Relaxed structures: amorphous Sb60As5Se35

A learned potential made each cell by melting and quenching, and DFT then relaxed it at 0 K.

A cell of the glass, with its volume free (As5Sb59Se34), relaxed in r2SCAN+rVV10:
98
Lattice="14.3217 0 0 0 14.3217 0 0 0 14.3217" pbc="T T T"
Sb 9.817 2.868 0.137
Sb 4.161 11.311 0.071
Sb 6.722 0.041 0.19
Sb 13.094 13.632 0.172
Sb 5.062 4.574 0.906
Sb 3.374 1.011 1.135
Sb 6.293 9.572 1.081
Sb 8.072 11.937 1.093
Se 11.895 5.734 1.223
Sb 0.372 9.956 1.182
Se 13.586 2.196 1.255
Se 7.411 5.699 1.683
As 10.884 13.86 1.726
Sb 1.522 5.01 1.885
Se 9.592 8.759 1.992
Se 4.565 12.871 2.224
As 11.386 1.924 2.265
Se 7.575 1.781 2.437
Se 3.689 6.335 2.371
Se 2.651 9.487 2.453
Se 0.519 12.616 2.508
Sb 4.977 2.573 3.049
Sb 1.082 1.129 3.117
Sb 13.007 9.033 3.451
Sb 11.773 12.084 3.594
Se 0.074 6.79 3.84
Sb 2.583 11.815 3.9
Se 2.033 3.516 3.966
Sb 10.165 4.926 3.985
Se 6.667 10.374 3.994
Sb 8.791 11.975 3.963
Sb 6.808 7.57 4.491
Sb 9.72 7.769 4.515
Sb 8.694 0.619 4.638
Sb 2.112 7.945 4.974
Se 12.954 0.933 5.113
Se 2.774 0.165 5.24
Se 6.676 4.877 5.342
Sb 5.929 0.338 5.442
Sb 0.379 10.238 5.514
Sb 12.308 4.492 5.898
Sb 4.616 10.426 6.018
Sb 4.175 5.296 6.153
Sb 9.788 3.18 6.281
Sb 12.158 13.041 6.367
Sb 0.003 1.895 7.136
Sb 8.529 11.459 7.128
Se 1.207 6.436 7.162
Sb 6.545 8.622 7.194
Sb 1.237 13.552 7.215
Sb 13.481 8.238 7.416
Sb 5.899 12.61 7.432
Se 9.742 13.777 7.37
Se 11.367 10.268 7.6
Sb 6.348 2.109 7.728
Sb 3.599 2.864 7.699
Sb 9.624 7.321 7.696
Sb 7.926 4.885 7.841
Se 2.688 10.401 7.92
As 11.852 5.98 8.08
Sb 5.198 6.563 8.53
Se 12.421 1.359 8.761
Se 3.013 14.103 9.067
Sb 2.439 7.623 9.381
Se 0.046 8.848 9.791
Sb 7.585 10.498 9.807
Se 13.948 12.623 9.796
Sb 6.278 0.396 10.023
Sb 3.688 11.681 9.981
As 3.887 3.853 10.184
Sb 11.496 10.264 10.179
Sb 11.757 4.151 10.257
Sb 9.312 8.239 10.423
Se 9.124 4.043 10.454
Sb 8.966 1.251 10.669
Sb 0.231 0.654 10.847
Sb 1.771 5.259 10.993
Sb 9.492 12.302 10.959
Sb 5.96 5.262 11.346
Sb 1.174 11.337 11.527
Se 3.592 8.899 11.574
Se 12.054 6.377 11.713
Sb 4.281 1.696 11.776
Sb 11.962 0.3 12.037
Se 5.721 12.618 12.672
Se 11.918 2.82 12.833
Sb 3.624 6.605 12.813
Se 1.624 13.612 12.758
Se 6.238 3.004 12.906
Se 6.814 8.567 13.019
As 9.098 0.551 13.294
Sb 9.731 10.723 13.373
Sb 13.704 5.505 13.614
Sb 8.034 6.304 13.597
Se 0.613 7.788 13.772
Se 12.268 11.16 13.751
Sb 10.619 7.569 14.201
Se 2.509 3.364 14.265

A cell of the glass, with its volume free (As5Sb59Se35), relaxed in r2SCAN+rVV10:
99
Lattice="14.4336 0 0 0 14.4336 0 0 0 14.4336" pbc="T T T"
Sb 3.527 4.209 0.009
Sb 4.942 10.352 0.157
Sb 11.659 8.795 0.426
Se 13.881 5.747 0.541
Se 1.69 2.506 0.567
Sb 1.47 9.306 0.578
Se 12.646 1.447 0.798
Sb 0.907 12.178 0.829
Se 10.529 12.556 0.791
Se 7.905 9.009 0.944
Sb 8.057 13.432 1.174
Se 4.53 14.204 1.366
Sb 9.362 3.321 1.77
Sb 9.69 7.189 1.777
Sb 13.792 7.975 2.153
Sb 5.966 6.448 2.449
Sb 13.625 3.225 2.542
Sb 5.808 1.724 2.561
Sb 10.807 10.538 2.573
Sb 3.328 5.273 2.712
Sb 12.114 14.263 2.754
Se 11.356 4.573 2.882
Sb 5.358 11.15 2.923
Se 13.367 10.937 3.159
Se 2.749 11.228 3.347
Se 9.832 1.001 3.561
Sb 7.443 4.385 3.839
Sb 3.557 2.731 4.077
Sb 4.811 8.525 4.156
Sb 2.356 13.703 4.167
Sb 6.702 14.184 4.51
Se 8.162 10.48 4.69
Sb 13.701 1.324 4.794
Se 11.371 8.328 4.839
Sb 13.857 5.112 5.218
Se 1.066 8.521 5.274
Sb 8.984 6.053 5.701
Sb 12.786 10.238 5.663
Se 11.242 12.515 5.691
Se 4.392 13.8 5.817
Sb 11.061 1.433 5.911
Se 7.51 1.62 6.133
Sb 5.354 3.763 6.139
Se 0.824 12.744 6.111
Sb 6.88 8.802 6.198
Sb 11.271 4.278 6.256
Sb 3.997 6.282 6.525
Se 1.006 3.558 6.557
Sb 2.157 10.531 6.617
Sb 8.864 12.137 6.576
Sb 14.242 7.222 7.193
Sb 5.234 10.79 7.716
Se 7.939 4.844 7.777
Sb 1.883 5.439 8.205
Se 10.592 7.371 8.182
Sb 6.047 0.64 8.352
Se 4.471 2.727 8.422
Se 0.687 9.921 8.677
Sb 9.003 10.038 8.709
Sb 5.722 6.865 8.753
Sb 13.029 12.512 8.893
As 11.988 0.604 9.131
Sb 1.858 0.452 9.247
Sb 10.87 3.586 9.173
As 4.086 8.918 9.241
Se 13.245 4.634 9.353
Sb 9.482 14.116 9.517
As 9.377 5.819 9.605
Se 6.979 11.616 9.654
Se 7.867 1.681 9.941
Sb 12.433 8.251 10.059
Se 4.088 13.909 10.168
Sb 11.143 10.863 10.588
Sb 4.346 5.25 10.83
Sb 1.916 11.009 10.834
As 0.355 13.201 10.799
Se 1.551 2.4 11.003
Sb 8.001 8.263 11.325
Sb 5.546 9.745 11.296
Se 0.971 6.555 11.44
Sb 12.225 0.816 11.839
Se 6.774 4.459 11.806
Se 11.347 6.797 11.927
Se 10.923 3.105 12.008
Sb 13.239 4.906 11.965
As 10.005 13.692 12.128
Se 4.296 7.363 12.424
Sb 14.334 9.644 12.499
Sb 1.729 0.804 13.05
Sb 4.628 0.273 13.116
Sb 9.074 10.218 13.282
Sb 6.889 12.15 13.308
Sb 6.868 6.589 13.493
Se 13.412 11.89 13.498
Se 3.074 12.074 13.626
Sb 8.913 1.121 13.801
Sb 6.309 2.678 13.928
Sb 1.711 6.48 13.912
Se 9.313 5.408 14.309

A cell of the glass, with its volume free (As5Sb59Se35), relaxed in r2SCAN+rVV10:
99
Lattice="14.4708 0 0 0 14.4708 0 0 0 14.4708" pbc="T T T"
Sb 6.979 10.861 0.59
Sb 4.918 0.778 0.726
Se 10.681 8.859 0.742
Sb 0.927 12.155 0.664
As 5.531 3.374 1.067
Sb 13.78 4.22 1.095
As 14.098 6.994 1.114
Sb 0.721 0.325 1.693
Se 8.063 6.319 1.728
Se 7.184 0.038 1.908
Sb 9.065 2.583 2.033
Se 1.692 3.715 2.054
As 11.318 1.238 2.225
Se 3.394 8.62 2.213
Sb 9.979 12.692 2.22
Se 3.923 12.096 2.297
Sb 8.966 9.891 2.444
Se 12.397 11.71 2.652
Sb 12.119 7.685 2.787
Sb 10.207 5.42 2.887
Sb 3.282 0.025 3.124
Sb 1.43 7.173 3.153
Sb 4.781 3.376 3.624
Sb 12.517 3.416 3.686
Sb 13.472 13.85 3.927
Se 5.303 5.957 4.044
Se 0.423 9.371 4.158
Sb 3.525 10.307 4.21
Sb 6.288 14.05 4.332
Se 6.152 9.728 4.455
Se 0.101 2.131 4.915
Se 13.315 5.862 4.943
Sb 8.855 12.844 4.937
Sb 9.414 7.231 5.001
Se 0.889 12.516 5.189
Sb 6.855 2.257 5.353
Sb 10.411 0.634 5.887
Sb 2.607 4.206 5.982
Sb 7.592 5.3 6.051
Sb 3.895 6.743 6.194
Sb 2.311 14.458 6.249
Sb 11.721 12.567 6.331
Sb 0.366 8.242 6.543
Se 12.364 9.091 6.842
Sb 11.521 6.447 6.88
Se 8.934 9.493 6.921
Se 4.213 12.822 6.909
Sb 6.372 9.767 7.048
Se 9.714 4 7.104
Sb 4.54 2.31 7.209
Sb 13.614 2.626 7.316
Sb 6.178 6.979 7.982
Se 1.435 10.108 8.035
As 7.981 12.973 7.997
Se 1.128 4.218 8.125
Sb 9.135 0.861 8.449
Sb 10.03 11.332 8.473
As 13.044 12.946 8.547
Sb 0.395 0.405 8.695
Se 5.873 3.81 8.908
Se 14.041 7.164 9.497
Sb 13.734 9.822 9.557
Sb 3.765 12.748 9.552
Sb 9.316 4.238 9.712
Se 9.798 6.852 9.805
Sb 2.947 6.452 9.869
Sb 11.083 13.973 10.134
Se 4.476 0.651 10.218
Se 11.832 3.843 10.2
Sb 6.585 12.395 10.226
Sb 4.172 8.981 10.548
Sb 2.317 2.349 10.798
Sb 8.095 9.992 10.796
Sb 4.529 4.373 11.102
Sb 12.057 6.487 11.165
Sb 12.991 1.347 11.251
Se 11.512 9.22 11.696
Sb 6.489 7.834 11.756
Se 13.7 13.253 11.763
Se 0.722 10.138 11.876
Se 0.456 4.17 12.22
Sb 1.21 6.618 12.156
Se 9.392 0.711 12.412
Sb 1.86 13.082 12.481
Se 7.959 4.4 12.734
Sb 7.2 13.831 12.682
Se 4.522 11.97 12.918
Sb 8.967 11.514 13.079
Se 2.103 1.151 13.176
Sb 3.517 9.614 13.32
Sb 13.163 9.739 13.591
Sb 9.935 3.038 13.712
Sb 8.995 6.677 13.779
Se 11.295 5.554 14.064
Se 3.134 6.471 14.08
Sb 12.724 12.642 14.18
Sb 3.128 3.903 14.331
Se 5.921 8.559 14.287
Sb 12.773 1.312 14.403

A cell of the glass, with its volume free (As5Sb61Se35), relaxed in r2SCAN+rVV10:
101
Lattice="14.5669 0 0 0 14.5669 0 0 0 14.5669" pbc="T T T"
As 7.281 5.779 0.312
As 3.946 3.509 0.401
Sb 9.084 9.625 0.369
Se 7.471 1.841 0.506
Se 6.408 9.469 0.518
Sb 0.335 9.991 0.561
Se 12.227 10.017 0.616
Sb 11.521 6.026 0.742
Sb 0.11 0.059 0.82
Se 3.638 7.175 1.302
Se 2.663 0.595 1.433
Sb 14.34 5.965 1.602
Sb 10.82 1.923 1.794
Sb 6.185 3.638 1.816
Se 3.29 11.285 1.8
Sb 5.883 11.756 2.143
Se 8.904 12.256 2.108
Sb 6.305 7.413 2.213
Sb 13.652 2.4 2.298
Sb 11.56 12.48 2.479
Se 14.531 12.955 2.82
Se 9.058 7.98 2.871
Se 13.753 8.133 3.065
Se 9.858 3.888 3.249
Se 5.429 14.355 3.348
Sb 2.603 13.714 3.542
Sb 2.729 9.392 3.582
Se 10.902 0.01 4.069
Sb 3.2 5.151 4.241
Sb 8.456 10.128 4.298
Se 13.655 4.684 4.58
Se 5.074 9.247 4.633
Sb 13.46 0.822 4.73
Sb 5.376 3.316 4.681
As 6.929 5.477 4.78
Sb 11.257 10.563 4.78
Se 1.829 1.294 5.097
Sb 7.178 0.269 5.213
Sb 13.502 7.154 5.443
Se 1.573 10.956 5.46
Sb 9.822 2.73 5.578
Sb 10.177 7.253 5.718
Sb 4.894 6.842 5.921
Sb 12.575 3.131 6.434
Se 7.778 12.555 6.448
Se 8.14 8.662 6.491
Sb 1.609 7.462 6.627
Sb 3.609 12.181 6.629
Sb 10.497 12.671 6.613
Sb 1.931 4.587 6.841
Sb 8.606 5.046 6.84
Sb 5.234 1.332 7.175
Sb 14.104 13.048 7.175
Sb 2.048 0.002 7.359
Sb 12.575 9.785 7.84
Se 11.532 7.298 8.081
Se 3.973 4.962 8.428
Sb 5.223 8.916 8.534
Sb 12.625 0.538 8.636
Se 10.405 10.905 8.616
As 9.02 1.317 8.723
Sb 7.005 3.045 8.709
Se 2.758 11.113 8.9
Se 5.367 13.846 8.982
As 1.024 7.792 9.279
Sb 7.894 13.417 9.298
Sb 6.969 6.726 9.443
Sb 0.04 5.229 9.537
Se 0.058 1.978 9.613
Sb 10.181 4.814 10
Sb 0.201 12.366 9.953
Sb 3.388 2.559 10.116
Sb 9.637 7.657 10.094
Sb 13.891 9.6 10.411
Sb 3.467 7.659 10.502
Sb 6.58 10.541 10.481
Se 12.263 13.335 10.538
Sb 4.048 11.772 11.148
Sb 9.815 1.275 11.304
Sb 5.826 3.682 11.426
Sb 2.03 4.642 11.629
Sb 12.64 4.754 11.569
Se 7.595 14.544 11.783
Se 2.855 0.562 11.921
Sb 0.3 0.937 12.041
Sb 6.481 8.049 11.982
Se 2.952 9.614 12.157
Sb 8.838 3.794 12.408
Sb 12.44 7.312 12.837
Se 9.234 11.326 12.819
Sb 12.254 11.799 13.131
Sb 8.945 7.271 13.201
Se 0.568 3.244 13.284
Se 0.433 11.873 13.342
Sb 5.267 1.653 13.484
Sb 4.737 5.899 13.837
Sb 0.641 7.399 13.756
Se 11.252 3.643 14.238
Sb 8.535 13.434 14.26
Se 5.928 12.851 14.364
Se 11.755 13.985 14.424

A cell of the glass, with its volume free (As5Sb59Se35), relaxed in r2SCAN+rVV10:
99
Lattice="14.3846 0 0 0 14.3846 0 0 0 14.3846" pbc="T T T"
Sb 11.592 10.822 0.254
Sb 5.823 4.197 0.484
Se 6.015 12.373 0.451
Se 10.931 0.428 1.151
Se 2.79 1.73 1.272
Sb 4.053 6.46 1.28
Se 0.213 9.81 1.388
Sb 2.736 12.577 1.6
Se 12.462 4.655 1.727
Sb 0.601 5.486 1.722
Sb 9.085 11.136 1.692
Sb 2.816 9.651 1.825
Sb 6.517 7.849 2.151
Se 7.817 5.592 2.315
Sb 10.968 7.075 2.476
Sb 0.041 13.156 2.521
Sb 7.158 0.302 2.585
Sb 4.906 2.413 2.639
Sb 0.827 1.571 3.006
Se 8.668 2.456 3.022
Sb 10.007 13.408 3.218
Se 9.78 9.376 3.522
As 13.335 7.756 3.605
As 5.35 10.589 3.815
Sb 11.877 3.346 4.08
Sb 12.485 10.26 4.16
Se 3.426 6.066 4.259
Sb 3.891 12.869 4.442
Sb 2.18 8.471 4.489
Sb 7.8 4.265 4.679
Se 2.401 1.165 5.02
Sb 7.569 11.541 5.02
As 10.271 5.292 5.118
Se 0.595 11.035 5.191
Se 13.936 4.323 5.343
Sb 6.346 14.119 5.31
Sb 5.848 6.932 5.357
As 4.43 9.37 5.761
Sb 12.638 13.944 5.863
Se 10.723 1.299 6.019
Sb 12.858 6.737 6.035
Sb 4.02 3.651 6.217
Se 8.221 8.021 6.531
Se 11.843 9.586 6.635
Sb 0.377 1.664 6.982
Sb 3.147 11.62 6.99
Sb 0.999 7.538 7.256
Se 5.079 1.647 7.542
Se 5.462 5.531 7.561
Sb 14.236 10.212 7.602
Sb 6.836 10.307 7.554
Sb 10.517 4.667 7.723
Se 8.456 3.06 7.775
Se 5.184 12.466 8.241
Se 12.122 13.139 8.237
Sb 1.944 3.812 8.268
Se 8.187 13.76 8.33
Se 1.464 14.027 8.324
Sb 9.352 11.454 8.438
Sb 10.212 1.012 8.591
Sb 8.622 6.664 8.749
Sb 3.894 7.686 8.897
Se 13.212 2.24 9.23
Sb 13.972 6.458 9.597
Sb 3.565 1.833 9.658
Se 10.394 8.289 9.786
Se 2.928 9.983 10.046
Sb 14.041 0.007 10.228
Se 6.189 8.237 10.312
Se 13.628 8.814 10.728
Sb 5.3 3.872 10.815
Sb 2.212 6.013 10.79
Sb 9.018 10.154 11.04
Sb 7.73 2.266 11.093
Sb 5.181 10.88 11.082
Se 6.622 14.156 11.461
Se 9.105 4.984 11.605
Se 10.625 13.951 11.705
Sb 11.493 11.478 11.819
Se 3.341 12.893 11.807
Se 1.319 1.379 11.879
Sb 11.808 2.839 12.106
Sb 1.527 8.634 12.068
Se 13 5.205 12.314
Sb 6.643 6.382 12.425
Se 4.088 3.283 13.039
Se 4.148 7.356 13.134
Sb 0.985 4.46 13.311
Sb 1.546 11.661 13.417
Sb 4.934 14.308 13.419
As 7.941 2.105 13.738
Sb 14.002 1.853 13.787
Sb 9.051 14.019 13.803
Sb 9.852 3.971 13.924
Sb 7.804 8.601 13.946
Sb 5.175 9.926 13.872
Sb 11.299 7.988 14.086
Sb 13.566 13.326 14.151
Sb 14.208 7.616 14.342
